Relaxed structures: Pb(001) on N-ended TaN(0001) (tungsten carbide structure)

The metal film is strained to fit the substrate, and the learned potential PET-MAD placed it. DFT then relaxed the substrate's upper half and the film's two nearest planes, with the rest of the film rigid.

The interface (42 N, 32 Pb and 42 Ta atoms), relaxed in r2SCAN+rVV10:
116
Lattice="-4.3947 2.5373 0 -10.2544 -17.7611 0 0 0 27.4069" pbc="T T F"
Ta -11.715 -15.227 5.5
Ta -13.18 -12.69 5.5
Ta -10.25 -12.69 5.5
Ta -11.715 -10.152 5.5
Ta -8.785 -10.152 5.5
Ta -10.25 -7.615 5.5
Ta -7.32 -7.615 5.5
Ta -8.785 -5.078 5.5
Ta -5.855 -5.078 5.5
Ta -7.32 -2.54 5.5
Ta -4.39 -2.54 5.5
Ta -5.855 -0.003 5.5
Ta -2.925 -0.003 5.5
Ta -4.39 2.534 5.5
N -10.255 -16.069 6.962
N -11.72 -13.531 6.962
N -8.79 -13.531 6.962
N -10.255 -10.994 6.962
N -7.325 -10.994 6.962
N -8.79 -8.457 6.962
N -5.86 -8.457 6.962
N -7.325 -5.92 6.962
N -4.395 -5.92 6.962
N -5.86 -3.382 6.962
N -2.93 -3.382 6.962
N -4.395 -0.845 6.962
N -1.465 -0.845 6.962
N -2.93 1.692 6.962
Ta -11.719 -15.224 8.377
Ta -8.79 -15.224 8.377
Ta -10.254 -12.687 8.377
Ta -7.325 -12.687 8.377
Ta -8.79 -10.149 8.377
Ta -5.86 -10.149 8.377
Ta -7.325 -7.612 8.377
Ta -4.395 -7.612 8.377
Ta -5.86 -5.075 8.377
Ta -2.93 -5.075 8.377
Ta -4.395 -2.537 8.377
Ta -1.465 -2.537 8.377
Ta -2.93 0 8.377
Ta 0 0 8.377
N -10.253 -16.07 9.781
N -11.715 -13.537 9.782
N -8.784 -13.533 9.783
N -10.255 -10.995 9.779
N -7.329 -10.992 9.776
N -8.787 -8.461 9.784
N -5.855 -8.46 9.78
N -7.321 -5.922 9.784
N -4.399 -5.919 9.775
N -5.86 -3.383 9.779
N -2.927 -3.388 9.783
N -4.389 -0.848 9.782
N -1.464 -0.848 9.781
N -2.933 1.693 9.773
Ta -11.727 -15.243 11.28
Ta -13.165 -12.712 11.318
Ta -10.227 -12.682 11.309
Ta -7.329 -12.668 11.271
Ta -8.811 -10.146 11.269
Ta -10.256 -7.634 11.291
Ta -7.297 -7.627 11.315
Ta -8.772 -5.062 11.291
Ta -5.873 -5.06 11.265
Ta -2.947 -5.083 11.271
Ta -4.384 -2.565 11.312
Ta -5.829 -0.004 11.318
Ta -2.92 0.015 11.279
Ta -0.016 0.007 11.256
N -10.238 -16.056 12.505
N -8.778 -13.569 12.493
N -11.687 -13.542 12.475
N -10.27 -11.008 12.483
N -7.324 -10.983 12.464
N -5.832 -8.475 12.47
N -8.762 -8.435 12.511
N -7.331 -5.956 12.512
N -4.404 -5.927 12.463
N -5.856 -3.366 12.487
N -2.894 -3.38 12.49
N -4.373 -0.873 12.478
N -1.471 -0.867 12.504
N -2.932 1.692 12.454
Pb -14.359 -15.365 14.303
Pb -9.068 -6.588 14.316
Pb -5.684 -5.52 14.347
Pb -10.812 -14.477 14.371
Pb -11.722 -10.93 14.373
Pb -8.273 -10.056 14.364
Pb -6.631 -2.091 14.369
Pb -3.106 -1.094 14.38
Pb -12.083 -16.671 16.837
Pb -7.861 -4.322 16.847
Pb -12.948 -13.2 16.888
Pb -9.502 -12.293 16.874
Pb -10.404 -8.753 16.855
Pb -6.865 -7.845 16.882
Pb -4.337 -3.341 16.875
Pb -5.281 0.098 16.887
Pb -14.237 -15.433 19.175
Pb -10.758 -14.481 19.175
Pb -11.674 -10.992 19.175
Pb -8.195 -10.041 19.175
Pb -9.11 -6.552 19.175
Pb -5.631 -5.601 19.175
Pb -6.547 -2.112 19.175
Pb -3.067 -1.16 19.175
Pb -12.04 -16.701 21.652
Pb -12.956 -13.213 21.652
Pb -9.476 -12.261 21.652
Pb -10.392 -8.772 21.652
Pb -6.913 -7.821 21.652
Pb -7.828 -4.332 21.652
Pb -4.349 -3.381 21.652
Pb -5.265 0.108 21.652

The strained film alone (32 Pb atoms), relaxed in r2SCAN+rVV10:
32
Lattice="-4.3947 2.5373 0 -10.2544 -17.7611 0 0 0 27.4069" pbc="T T F"
Pb -14.203 -15.447 14.378
Pb -10.761 -14.491 14.376
Pb -11.665 -11.008 14.371
Pb -8.243 -10.042 14.372
Pb -9.082 -6.574 14.385
Pb -5.655 -5.56 14.37
Pb -6.532 -2.122 14.368
Pb -3.063 -1.168 14.382
Pb -12.047 -16.695 16.597
Pb -12.965 -13.202 16.607
Pb -9.467 -12.262 16.599
Pb -10.397 -8.763 16.602
Pb -6.902 -7.824 16.615
Pb -7.838 -4.327 16.603
Pb -4.343 -3.383 16.599
Pb -5.28 0.115 16.607
Pb -14.237 -15.433 19.175
Pb -10.758 -14.481 19.175
Pb -11.674 -10.992 19.175
Pb -8.195 -10.041 19.175
Pb -9.11 -6.552 19.175
Pb -5.631 -5.601 19.175
Pb -6.547 -2.112 19.175
Pb -3.067 -1.16 19.175
Pb -12.04 -16.701 21.652
Pb -12.956 -13.213 21.652
Pb -9.476 -12.261 21.652
Pb -10.392 -8.772 21.652
Pb -6.913 -7.821 21.652
Pb -7.828 -4.332 21.652
Pb -4.349 -3.381 21.652
Pb -5.265 0.108 21.652

The substrate's slab alone (42 N and 42 Ta atoms), relaxed in r2SCAN+rVV10:
84
Lattice="-4.3947 2.5373 0 -10.2544 -17.7611 0 0 0 27.4069" pbc="T T F"
Ta -11.715 -15.227 5.5
Ta -13.18 -12.69 5.5
Ta -10.25 -12.69 5.5
Ta -11.715 -10.152 5.5
Ta -8.785 -10.152 5.5
Ta -10.25 -7.615 5.5
Ta -7.32 -7.615 5.5
Ta -8.785 -5.078 5.5
Ta -5.855 -5.078 5.5
Ta -7.32 -2.54 5.5
Ta -4.39 -2.54 5.5
Ta -5.855 -0.003 5.5
Ta -2.925 -0.003 5.5
Ta -4.39 2.534 5.5
N -10.255 -16.069 6.962
N -11.72 -13.531 6.962
N -8.79 -13.531 6.962
N -10.255 -10.994 6.962
N -7.325 -10.994 6.962
N -8.79 -8.457 6.962
N -5.86 -8.457 6.962
N -7.325 -5.92 6.962
N -4.395 -5.92 6.962
N -5.86 -3.382 6.962
N -2.93 -3.382 6.962
N -4.395 -0.845 6.962
N -1.465 -0.845 6.962
N -2.93 1.692 6.962
Ta -11.719 -15.224 8.377
Ta -8.79 -15.224 8.377
Ta -10.254 -12.687 8.377
Ta -7.325 -12.687 8.377
Ta -8.79 -10.149 8.377
Ta -5.86 -10.149 8.377
Ta -7.325 -7.612 8.377
Ta -4.395 -7.612 8.377
Ta -5.86 -5.075 8.377
Ta -2.93 -5.075 8.377
Ta -4.395 -2.537 8.377
Ta -1.465 -2.537 8.377
Ta -2.93 0 8.377
Ta 0 0 8.377
N -10.255 -16.069 9.773
N -11.72 -13.532 9.773
N -8.79 -13.532 9.773
N -10.255 -10.995 9.773
N -7.325 -10.995 9.773
N -8.79 -8.457 9.773
N -5.86 -8.457 9.773
N -7.325 -5.92 9.773
N -4.395 -5.92 9.773
N -5.86 -3.383 9.773
N -2.93 -3.383 9.773
N -4.395 -0.846 9.773
N -1.465 -0.846 9.773
N -2.93 1.692 9.773
Ta -11.716 -15.225 11.346
Ta -13.181 -12.687 11.346
Ta -10.251 -12.687 11.346
Ta -11.716 -10.15 11.346
Ta -8.786 -10.15 11.346
Ta -10.251 -7.613 11.346
Ta -7.321 -7.613 11.346
Ta -8.786 -5.075 11.346
Ta -5.856 -5.075 11.346
Ta -7.321 -2.538 11.346
Ta -4.391 -2.538 11.346
Ta -5.856 -0.001 11.346
Ta -2.926 -0.001 11.346
Ta -4.391 2.537 11.346
N -10.248 -16.072 12.383
N -11.713 -13.534 12.383
N -8.783 -13.534 12.383
N -10.248 -10.997 12.383
N -7.318 -10.997 12.383
N -8.783 -8.46 12.383
N -5.854 -8.46 12.383
N -7.318 -5.923 12.383
N -4.388 -5.923 12.383
N -5.853 -3.385 12.383
N -2.924 -3.385 12.383
N -4.389 -0.848 12.383
N -1.459 -0.848 12.383
N -2.924 1.689 12.383

The strained film alone (32 Pb atoms), relaxed in r2SCAN+rVV10:
32
Lattice="-4.3947 2.5373 0 -10.2544 -17.7611 0 0 0 27.4069" pbc="T T F"
Pb -10.372 -17.679 14.769
Pb -11.287 -14.19 14.769
Pb -7.808 -13.239 14.769
Pb -8.724 -9.75 14.769
Pb -5.245 -8.798 14.769
Pb -6.16 -5.31 14.769
Pb -2.681 -4.358 14.769
Pb -3.597 -0.869 14.769
Pb -12.57 -16.41 16.984
Pb -9.091 -15.458 16.984
Pb -10.006 -11.97 16.984
Pb -6.527 -11.018 16.984
Pb -7.443 -7.53 16.984
Pb -3.963 -6.578 16.984
Pb -4.879 -3.089 16.984
Pb -1.4 -2.138 16.984
Pb -10.371 -17.677 19.55
Pb -11.287 -14.188 19.55
Pb -7.808 -13.236 19.55
Pb -8.723 -9.748 19.55
Pb -5.244 -8.796 19.55
Pb -6.16 -5.307 19.55
Pb -2.681 -4.356 19.55
Pb -3.596 -0.867 19.55
Pb -12.569 -16.408 22.027
Pb -9.09 -15.456 22.027
Pb -10.005 -11.968 22.027
Pb -6.526 -11.016 22.027
Pb -7.442 -7.527 22.027
Pb -3.962 -6.576 22.027
Pb -4.878 -3.087 22.027
Pb -1.399 -2.136 22.027
